Relaxed surfaces of SrLa3Pt8 (R3m)

Miller indices refer to the conventional cell with roughly a = 5.6 Å, c = 27.3 Å. A slab's termination, or an adsorbate's site, needn't be the most stable one. Unless it was free, the lattice is the bulk crystal's, which may come from another functional.

A (10-14) slab (18 La, 48 Pt and 6 Sr atoms), relaxed in r2SCAN with the first 28 atoms held:
72
Lattice="11.0602 0 0 0 11.0586 0 0 0 27.3969" pbc="T T F"
La 2.765 2.8 11.73
La 8.295 2.8 11.73
Sr 2.765 8.292 11.757
Sr 8.295 8.292 11.757
Pt 1.389 0.029 12.717
Pt 4.141 0.029 12.717
Pt 6.919 0.029 12.717
Pt 9.671 0.029 12.717
Pt 1.378 5.529 12.73
Pt 4.152 5.529 12.73
Pt 6.908 5.529 12.73
Pt 9.682 5.529 12.73
La 0 2.74 13.728
La 5.53 2.74 13.728
La 0 8.353 13.669
La 5.53 8.353 13.669
Pt 2.765 1.405 14.663
Pt 8.295 1.405 14.663
Pt 2.765 4.161 14.679
Pt 8.295 4.161 14.679
Pt 2.765 6.916 14.691
Pt 8.295 6.916 14.691
Pt 2.765 9.695 14.675
Pt 8.295 9.695 14.675
La 0 5.566 15.64
La 5.53 5.566 15.64
Sr 0 11.057 15.667
Sr 5.53 11.057 15.667
Sr 5.531 5.524 7.673
La 0.001 0.028 7.958
Pt 1.454 2.41 8.931
Pt 9.606 2.421 8.93
Pt 4.065 8.015 8.927
Pt 6.997 8.01 8.932
Pt 1.449 8.681 8.888
Pt 9.61 8.684 8.893
Pt 7.02 3.048 8.982
Pt 4.036 3.058 8.988
La 2.379 5.602 9.5
La 8.685 5.606 9.5
La 3.264 11.023 9.476
La 7.797 11.019 9.48
Pt 0.002 4.154 10.718
Pt 0 6.98 10.717
Pt 5.53 1.429 10.759
Pt 5.529 6.865 10.834
Pt 5.529 9.622 10.756
Pt 11.057 1.403 10.913
Pt 5.534 4.188 10.864
Pt 0.002 9.74 10.867
Pt 1.401 8.301 16.499
Pt 4.126 8.299 16.504
Pt 1.334 2.801 16.638
Pt 4.198 2.801 16.639
Pt 6.957 2.788 16.558
Pt 9.633 2.781 16.556
Pt 6.878 8.293 16.682
Pt 9.709 8.29 16.679
La 2.768 0.46 17.845
La 8.294 10.759 17.804
La 8.298 5.993 17.957
La 2.762 4.96 18.055
Pt 5.805 4.265 18.434
Pt 10.776 4.267 18.428
Pt 5.81 1.307 18.451
Pt 10.787 1.308 18.455
Pt 0.376 6.854 18.477
Pt 5.162 6.855 18.482
Pt 0.381 9.757 18.498
Pt 5.148 9.758 18.498
La 2.764 8.321 19.44
Sr 8.296 2.773 19.722

A (21-37) slab (21 La, 56 Pt and 7 Sr atoms), relaxed in r2SCAN with the first 31 atoms held:
84
Lattice="12.3643 0 0 -3.7074 11.7954 0 0 0 26.8294" pbc="T T F"
La 6.215 4.513 11.395
Pt 3.121 5.494 11.507
Pt 9.275 5.506 11.52
Pt 1.241 11.41 11.515
La 0.053 6.442 11.588
Pt 11.145 3.488 11.916
Sr 9.89 0.52 12.234
Pt 0.642 1.477 12.315
Pt 6.798 1.489 12.332
Pt 4.967 7.364 12.323
La 3.688 2.479 12.451
Pt -1.223 11.268 12.739
La -2.44 8.272 13.035
Pt 6.831 9.253 13.147
Pt 8.659 3.374 13.154
Pt 0.621 9.265 13.159
La 3.764 10.201 13.228
Pt 2.49 7.247 13.556
Sr 1.236 4.279 13.874
Pt 4.352 5.236 13.955
Pt 10.508 5.247 13.972
Pt 8.677 11.123 13.963
La 7.398 6.238 14.091
Pt 6.195 3.232 14.378
La 4.978 0.236 14.674
Pt 1.884 1.216 14.786
Pt 8.039 1.228 14.799
Pt 0.005 7.132 14.794
La 11.181 2.165 14.867
Pt 6.201 11.005 15.196
Sr 4.946 8.037 15.513
La 7.639 8.585 8.132
Pt 8.616 11.468 8.193
Pt 4.748 9.199 8.296
Pt -1.5 10.041 8.393
La 1.289 10.765 8.396
La 4.565 6.385 8.483
Pt 6.248 3.896 8.597
Sr -1.252 4.872 8.615
Pt 0.134 7.822 8.857
Pt 1.798 5.822 9.147
Pt 7.948 5.823 9.094
Pt 6.156 11.584 9.184
La 2.179 1.221 9.304
La 8.462 2.311 9.588
Pt 3.712 3.699 9.568
Pt 5.383 1.584 9.753
Pt 11.551 1.81 9.832
Pt 9.92 7.684 9.861
Pt 3.652 11.381 10.219
Sr 2.612 8.47 10.578
Pt 1.174 3.635 10.661
Pt -0.599 9.512 10.81
Pt 5.609 9.504 10.775
La 8.75 10.536 10.86
Pt 7.467 7.557 11.134
Pt 3.732 3.094 15.599
Pt 7.987 9.018 15.586
Pt 1.876 9.07 15.551
Pt 9.835 7.015 15.932
La -1.282 9.882 15.907
Pt 5.549 4.966 16.338
La 8.59 3.952 16.356
Pt -0.682 5.073 16.362
Pt 3.788 10.896 16.425
La 2.291 6.14 16.578
Pt 1.264 3.145 16.808
Pt 3.284 0.983 17.233
Pt 7.412 6.84 17.248
Pt 9.443 0.917 17.253
Pt 1.347 10.793 17.606
La 6.503 1.536 17.81
Pt 10.958 2.978 17.795
Pt 3.238 8.725 17.971
Pt 9.174 8.911 18.045
La 6.277 9.731 18.12
Sr 0.386 0.554 18.196
Pt 4.89 6.719 18.262
Pt 6.764 4.403 18.594
Pt -1.074 10.338 18.676
Sr 3.597 3.769 18.847
Pt 0.437 5.569 18.753
La 9.98 6.218 18.771
La 0.942 8.388 19.377

A (11-29) slab (18 La, 48 Pt and 6 Sr atoms), relaxed in r2SCAN with the first 29 atoms held:
72
Lattice="9.5784 0 0 -1.5964 12.2608 0 0 0 27.84" pbc="T T F"
Sr 3.193 2.906 11.746
Pt 0.794 5.11 11.902
Pt 5.584 5.119 11.892
Pt 4.784 11.221 11.875
La 7.982 7.25 11.982
Pt 1.596 7.699 12.395
La 4.789 8.135 12.795
Pt 7.99 4.179 12.915
Pt 2.397 10.288 12.89
Pt 7.186 10.283 12.897
La 1.596 0.259 13.069
Pt 4.789 0.638 13.417
Sr 7.982 1.035 13.782
Pt 0.794 3.248 13.928
Pt 5.584 3.239 13.938
Pt -0.005 9.35 13.912
La 3.193 5.379 14.018
Pt 6.386 5.828 14.431
La 0 6.264 14.831
Pt 2.397 8.412 14.933
Pt 7.186 8.418 14.927
Pt 3.2 2.308 14.951
La 4.789 10.649 15.105
Pt 7.982 11.028 15.453
Sr 1.596 11.425 15.818
Pt 4.784 7.479 15.948
Pt 0.794 1.368 15.974
Pt 5.584 1.377 15.965
La 7.982 3.508 16.054
Pt 5.736 9.984 7.81
La 6.032 0.211 7.912
La 8.081 11.473 8.008
Pt 0.674 9.086 8.236
Sr 7.385 5.017 8.448
Pt 1.72 11.508 8.426
Pt 8.583 1.852 8.901
Pt 4.014 1.876 9.007
La 1.507 4.11 9.049
Pt 7.978 7.99 9.088
Pt 4.649 4.362 9.472
La 3.358 9.042 9.516
Pt 0.695 6.816 9.778
Pt 1.607 0.897 9.899
Pt 5.586 7.054 9.993
Pt 6.38 9.646 10.403
La 0.108 10.033 10.802
La 6.484 2.229 10.923
Pt 3.174 6.12 10.881
Pt 2.437 12.164 10.911
Pt 7.205 12.181 10.913
Pt 0.018 2.561 11.381
Pt 1.525 3.935 16.439
La 4.626 4.259 16.835
Pt 7.189 6.504 16.858
Pt 8.025 0.474 16.99
Pt 2.372 6.55 16.959
La -0.321 8.922 17.199
Pt 3.258 9.029 17.605
Pt 3.986 11.617 17.849
Pt -0.018 5.655 17.912
Pt -0.638 12.027 18.084
Pt 6.434 2.069 18.477
La 3.607 1.318 18.841
Pt 7.268 4.582 18.79
Pt 1.537 10.666 18.781
La 5.045 7.026 18.933
La 0.033 2.654 18.976
Pt 2.316 4.544 18.956
Pt 7.817 7.565 19.246
Sr 6.541 10.669 19.285
Pt 4.774 3.943 19.611
Sr 1.321 7.423 19.976

A (10-11) slab (9 La, 24 Pt and 3 Sr atoms), relaxed in r2SCAN with the first 12 atoms held:
36
Lattice="5.5301 0 0 -2.765 9.1688 0 0 0 28.9071" pbc="T T F"
Pt 2.765 4.184 12.536
La 0 8.407 13.411
Pt 1.376 2.118 13.716
Pt 4.154 2.118 13.716
Pt 2.765 6.671 13.722
La 0 5.045 14.005
Pt 0 0.023 14.893
La 2.765 4.139 15.786
Pt 0 2.533 16.063
Pt -1.387 7.087 16.073
Pt 1.387 7.087 16.073
Sr 2.765 0.832 16.371
Pt 0 3.31 8.168
La 2.765 7.615 8.691
La 2.765 3.857 8.798
Pt 0 5.805 9.027
Pt 1.349 1.149 9.087
Pt 4.181 1.149 9.087
Pt 0 8.299 10.172
La 0 3.392 11.06
Pt 2.765 1.683 11.362
Pt -1.397 6.263 11.353
Pt 1.397 6.263 11.353
Sr 0 0.018 11.682
Pt 0 5.002 17.299
La 0 0.095 18.166
Pt 0 7.521 18.368
Pt 1.369 2.921 18.466
Pt 4.161 2.921 18.466
La 2.765 5.826 18.726
Pt 2.765 0.87 19.608
Pt -1.437 7.851 20.593
Pt 1.437 7.851 20.593
Pt 2.765 3.574 20.707
La 0 5.167 20.728
Sr 0 1.5 21.401

A (21-37) slab (21 La, 56 Pt and 7 Sr atoms), relaxed in r2SCAN with the first 31 atoms held:
84
Lattice="12.3643 0 0 -3.7074 11.7954 0 0 0 26.8215" pbc="T T F"
La 11.181 2.165 11.292
Pt 6.201 11.005 11.621
Sr 4.946 8.037 11.939
Pt 3.73 3.086 12.027
Pt 1.854 9.006 12.036
Pt 8.062 8.994 12.019
La -1.256 9.997 12.155
Pt 9.905 6.991 12.443
La 8.688 3.994 12.739
Pt -0.616 4.987 12.864
Pt 5.594 4.975 12.851
La 2.527 5.924 12.932
Pt 3.715 10.891 12.859
Pt 1.254 2.969 13.26
Sr -0.001 0.001 13.578
Pt 3.115 0.958 13.659
Pt 9.271 0.97 13.676
Pt 7.44 6.845 13.667
La 6.161 1.96 13.795
Pt 1.251 10.749 14.083
La 0.034 7.753 14.378
Pt 11.132 2.855 14.498
Pt 3.094 8.746 14.503
Pt 9.304 8.734 14.491
La 6.237 9.682 14.571
Pt 4.964 6.728 14.9
Sr 3.709 3.76 15.218
Pt 0.617 4.728 15.316
Pt 6.825 4.717 15.299
Pt -1.214 10.604 15.307
La 9.871 5.719 15.434
La 3.077 1.884 7.705
La 6.278 4.169 7.996
Pt 3.559 4.724 7.97
Pt 9.46 6.19 8.238
Pt 1.275 11.447 8.248
Sr 9.818 0.637 8.326
La 9.152 9.172 8.319
La -0.116 6.694 8.352
Pt 11.25 3.426 8.63
Pt 0.592 1.441 8.783
Pt 6.767 1.486 8.795
Pt 5.043 7.33 8.945
La 3.48 9.832 9.287
Pt -1.244 11.152 9.254
Pt 6.674 9.335 9.535
Pt 8.683 3.463 9.582
Pt 0.523 9.173 9.58
Pt 2.483 7.088 9.966
Sr 1.476 4.11 10.17
Pt 8.623 11.137 10.423
Pt 4.424 5.208 10.463
Pt 10.552 5.229 10.505
La 7.609 6.447 10.459
Pt 6.277 3.265 10.901
La 4.975 0.437 10.993
Pt 1.897 1.18 11.231
Pt 8.109 1.202 11.19
Pt 0.038 7.091 11.313
Pt 8.629 2.712 15.675
Pt 10.476 0.773 16.043
La 3.621 11.531 15.985
Pt 4.31 0.677 16.061
Pt 2.553 6.62 16.129
La 1.128 1.801 16.262
Pt 8.715 10.638 16.529
Pt 6.164 2.588 16.962
Pt 4.554 8.375 17.013
Pt -1.702 8.545 16.97
Pt 0.086 6.56 17.239
La 1.42 9.181 17.381
Pt 6.146 10.5 17.521
Pt 1.999 4.458 17.676
Pt 8.041 4.537 17.731
La 5.045 5.437 17.827
Sr 7.754 8.013 17.837
Pt 3.631 2.428 17.991
Pt 10.034 6.119 18.285
Pt 5.418 0.345 18.417
Pt 11.573 1.168 18.433
La 8.645 1.756 18.544
Pt 3.735 10.467 18.602
Sr -1.416 11.341 18.705
La -0.445 4.033 18.839
